Relaxed structures: Mg3Hg2Se5

In Mg3Hg2Se5, every Se atom was replaced by S or Te. Each began in the structure of Mg3Hg2Se5, and the atoms and the lattice relaxed within its symmetry.

Mg3Hg2Se5 (I-4m2), relaxed in r2SCAN (VASP):
{"group": "I-4m2", "cell": {"a": 4.284, "c": 30.009}, "sites": [["Hg", "4e", 0, 0, 0.1969], ["Mg", "2a", 0, 0, 0], ["Mg", "4e", 0, 0, 0.4039], ["Se", "2c", 0, 0.5, 0.25], ["Se", "4f", 0, 0.5, 0.048], ["Se", "4f", 0, 0.5, 0.6434]]}

Mg3Hg2S5 (I-4m2), relaxed in PBEsol (VASP):
{"group": "I-4m2", "cell": {"a": 4.084, "c": 28.395}, "sites": [["Hg", "4e", 0, 0, 0.1967], ["Mg", "2a", 0, 0, 0], ["Mg", "4e", 0, 0, 0.404], ["S", "2c", 0, 0.5, 0.25], ["S", "4f", 0, 0.5, 0.048], ["S", "4f", 0, 0.5, 0.6433]]}

Mg3Hg2Te5 (I-4m2), relaxed in PBEsol (VASP):
{"group": "I-4m2", "cell": {"a": 4.597, "c": 32.072}, "sites": [["Hg", "4e", 0, 0, 0.1992], ["Mg", "2a", 0, 0, 0], ["Mg", "4e", 0, 0, 0.401], ["Te", "2c", 0, 0.5, 0.25], ["Te", "4f", 0, 0.5, 0.0495], ["Te", "4f", 0, 0.5, 0.6481]]}

Mg3Hg2S5 (I-4m2), held on the lattice of Mg3Hg2Se5, relaxed in r2SCAN (VASP):
{"group": "I-4m2", "cell": {"a": 4.284, "c": 30.009}, "sites": [["Hg", "4e", 0, 0, 0.3033], ["Mg", "2b", 0, 0, 0.5], ["Mg", "4e", 0, 0, 0.0959], ["S", "2d", 0, 0.5, 0.75], ["S", "4f", 0, 0.5, 0.143], ["S", "4f", 0, 0.5, 0.5479]]}

Mg3Hg2S5 (I-4m2), held on the lattice of Mg3Hg2Se5, relaxed in PBEsol (VASP):
{"group": "I-4m2", "cell": {"a": 4.279, "c": 29.79}, "sites": [["Hg", "4e", 0, 0, 0.1973], ["Mg", "2a", 0, 0, 0], ["Mg", "4e", 0, 0, 0.4031], ["S", "2c", 0, 0.5, 0.25], ["S", "4f", 0, 0.5, 0.0484], ["S", "4f", 0, 0.5, 0.6446]]}
